Relaxed surfaces of AuAlTe2 (Ibam)

Miller indices refer to the conventional cell with roughly a = 7.1 Å, b = 11.1 Å, c = 6.7 Å. A slab's termination, or an adsorbate's site, needn't be the most stable one. Unless it was free, the lattice is the bulk crystal's, which may come from another functional.

A (010) slab (6 Al, 6 Au and 12 Te atoms), relaxed in r2SCAN+rVV10:
24
Lattice="6.6231 0 0 0 7.119 0 0 0 27.1736" pbc="T T F"
Te 3.312 1.451 7.104
Te 0 5.667 7.104
Al 1.656 0 8.579
Al 4.967 0 8.579
Au 3.312 3.544 8.652
Au 0 3.575 8.652
Te 0 1.41 10.095
Te 3.312 5.709 10.095
Te 3.312 2.133 12.094
Te 0 4.986 12.094
Au 0 0 13.587
Au 3.312 0 13.587
Al 1.656 3.559 13.587
Al 4.967 3.559 13.587
Te 0 2.133 15.08
Te 3.312 4.986 15.08
Te 3.312 1.41 17.079
Te 0 5.709 17.079
Au 0 3.544 18.521
Au 3.312 3.575 18.521
Al 1.656 0 18.595
Al 4.967 0 18.595
Te 0 1.451 20.07
Te 3.312 5.667 20.07
